Relaxed structures: R-3m PtCoO2(01-12) on P63/mmc Mg(10-10)

4 cells of PtCoO2(01-12) on 4 of Mg(10-10), with [01-1-1] along [1-21-3]; the film is strained by −0.2% and −4.9% in the plane and +2.1% along its normal. The learned potential PET-MAD placed the film on the substrate, for up to three pairs of terminations. DFT then relaxed up to 6 Å on each side of the interface, with the rest of the substrate held and the rest of the film rigid, and the same atoms of each slab alone.

The interface (20 Co, 40 Mg, 40 O and 20 Pt atoms), relaxed in r2SCAN+rVV10:
120
Lattice="3.1418 5.2365 0 -9.4253 5.2365 0 0 0 38.4" pbc="T T F"
Mg -6.288 3.925 7.418
Mg -3.146 3.925 7.418
Mg -0.004 3.925 7.418
Mg -6.288 9.161 7.418
Mg -1.575 1.307 8.182
Mg -7.858 6.543 8.182
Mg -4.717 6.543 8.182
Mg -1.575 6.543 8.182
Mg -4.716 3.926 10.109
Mg -1.574 3.926 10.109
Mg 1.568 3.926 10.109
Mg -4.716 9.163 10.109
Mg -0.002 1.31 10.961
Mg -6.285 6.546 10.961
Mg -3.144 6.546 10.961
Mg -0.002 6.546 10.961
Mg -6.284 3.927 12.815
Mg -3.142 3.927 12.815
Mg 0 3.927 12.815
Mg -6.284 9.164 12.815
Mg -1.571 1.309 13.722
Mg -7.854 6.546 13.722
Mg -4.713 6.546 13.722
Mg -1.571 6.546 13.722
Mg -4.747 3.928 15.557
Mg -1.551 3.915 15.587
Mg 1.59 3.924 15.636
Mg -4.757 9.107 15.922
Mg -0.03 1.345 16.335
Mg -3.068 6.515 16.28
Mg -6.357 6.482 16.401
Mg 0.005 6.527 16.378
Mg -3.211 3.87 18.214
Mg 0.048 4.071 18.521
Mg -6.05 4.092 18.704
Mg -4.505 6.741 18.714
Mg -6.539 8.72 18.743
Mg -1.542 1.613 18.945
Mg -8.213 5.95 18.926
Mg -1.615 6.428 18.978
O 1.415 3.673 20.1
O -0.906 4.955 20.18
O -3.266 6.28 20.238
O -5.608 7.591 20.172
Co -0.331 3.257 20.846
Co -2.677 4.566 20.834
Co -7.373 7.246 20.849
Pt 2.449 5.282 20.918
Co -5.04 5.881 20.9
Pt -4.61 9.235 20.909
Pt 0.084 6.575 21.033
Pt -2.271 7.925 21.008
O 0.336 1.676 21.536
O -6.758 5.629 21.543
O -2.036 2.978 21.556
O -4.383 4.296 21.561
O -0.018 3.822 22.803
O -2.376 5.132 22.802
O -4.736 6.446 22.809
O -7.088 7.76 22.822
Co 0.592 2.167 23.36
Co -1.764 3.477 23.361
Co -4.119 4.786 23.366
Pt 0.975 5.412 23.41
Co -6.482 6.099 23.365
Pt -1.392 6.727 23.421
Pt -3.75 8.045 23.402
Pt -6.097 9.351 23.409
O -1.158 1.808 23.952
O -3.516 3.12 23.956
O -5.874 4.431 23.951
O -8.227 5.741 23.952
O 0.841 2.622 25.197
O -1.514 3.931 25.198
O -3.871 5.241 25.199
O -6.227 6.549 25.198
Co -0.906 2.27 25.772
Co -3.262 3.579 25.772
Pt 1.843 4.233 25.772
Co -5.618 4.888 25.772
Pt -0.513 5.542 25.772
Co -7.975 6.197 25.772
Pt -2.869 6.851 25.772
Pt -5.226 8.16 25.772
O -0.294 0.611 26.343
O -2.651 1.92 26.343
O -5.007 3.229 26.343
O -7.363 4.539 26.343
O -0.651 2.73 27.58
O -3.008 4.039 27.58
O -5.364 5.348 27.58
O -7.721 6.657 27.58
Pt 0.355 4.348 28.125
Pt -2.001 5.657 28.125
Pt -4.357 6.966 28.125
Pt -6.714 8.275 28.125
Co -0.037 1.079 28.172
Co -2.393 2.388 28.172
Co -4.749 3.697 28.172
Co -7.106 5.006 28.172
O 1.361 5.965 28.727
O -0.996 7.275 28.727
O -3.352 8.584 28.727
O -5.708 9.893 28.727
O 0.212 1.525 30.008
O -2.145 2.834 30.008
O -4.501 4.144 30.008
O -6.857 5.453 30.008
Co -1.577 1.106 30.535
Co -3.933 2.416 30.535
Pt 1.235 3.166 30.493
Co -6.289 3.725 30.535
Pt -1.122 4.475 30.493
Co -8.646 5.034 30.535
Pt -3.478 5.784 30.493
Pt -5.834 7.093 30.493
O 2.212 4.745 31.104
O -0.144 6.054 31.104
O -2.5 7.364 31.104
O -4.857 8.673 31.104

The strained slab of R-3m PtCoO2(01-12) alone (20 Co, 40 O and 20 Pt atoms), relaxed in r2SCAN+rVV10:
80
Lattice="3.1418 5.2365 0 -9.4253 5.2365 0 0 0 24" pbc="T T F"
O 1.481 3.718 6.659
O -0.875 5.028 6.659
O -3.232 6.337 6.659
O -5.588 7.646 6.659
Co -0.225 3.436 7.226
Co -2.581 4.745 7.225
Co -4.938 6.054 7.225
Co -7.294 7.363 7.225
Pt 2.457 5.307 7.262
Pt 0.1 6.616 7.262
Pt -2.256 7.925 7.262
Pt -4.612 9.235 7.262
O 0.346 1.713 7.76
O -2.01 3.022 7.759
O -4.366 4.331 7.76
O -6.723 5.641 7.76
O -0.022 3.808 9.043
O -2.378 5.118 9.043
O -4.735 6.427 9.043
O -7.091 7.736 9.043
Co 0.585 2.144 9.587
Co -1.772 3.453 9.587
Co -4.128 4.762 9.587
Pt 0.976 5.417 9.62
Co -6.484 6.071 9.587
Pt -1.38 6.726 9.62
Pt -3.736 8.035 9.62
Pt -6.093 9.345 9.62
O -1.164 1.792 10.176
O -3.52 3.101 10.176
O -5.876 4.41 10.176
O -8.232 5.72 10.176
O 0.835 2.598 11.429
O -1.521 3.907 11.429
O -3.877 5.216 11.429
O -6.234 6.525 11.429
Co -0.912 2.247 12.001
Co -3.268 3.556 12.001
Pt 1.837 4.21 12.001
Co -5.624 4.865 12.001
Pt -0.519 5.519 12.001
Co -7.981 6.174 12.001
Pt -2.875 6.828 12.001
Pt -5.232 8.137 12.001
O -0.3 0.588 12.572
O -2.656 1.897 12.572
O -5.013 3.206 12.572
O -7.369 4.516 12.572
O -0.657 2.707 13.809
O -3.014 4.016 13.809
O -5.37 5.325 13.809
O -7.726 6.634 13.809
Co -0.043 1.056 14.401
Co -2.399 2.365 14.401
Co -4.755 3.674 14.401
Pt 0.349 4.325 14.353
Co -7.112 4.983 14.401
Pt -2.007 5.634 14.353
Pt -4.363 6.943 14.353
Pt -6.72 8.252 14.353
O 1.355 5.942 14.956
O -1.002 7.252 14.956
O -3.358 8.561 14.956
O -5.714 9.87 14.956
O 0.206 1.502 16.237
O -2.151 2.811 16.237
O -4.507 4.12 16.237
O -6.863 5.43 16.237
Pt 1.229 3.143 16.722
Pt -1.128 4.452 16.722
Pt -3.484 5.761 16.722
Pt -5.84 7.07 16.722
Co -1.583 1.083 16.764
Co -3.939 2.392 16.764
Co -6.295 3.702 16.764
Co -8.652 5.011 16.764
O 2.207 4.722 17.333
O -0.15 6.031 17.333
O -2.506 7.34 17.333
O -4.862 8.65 17.333
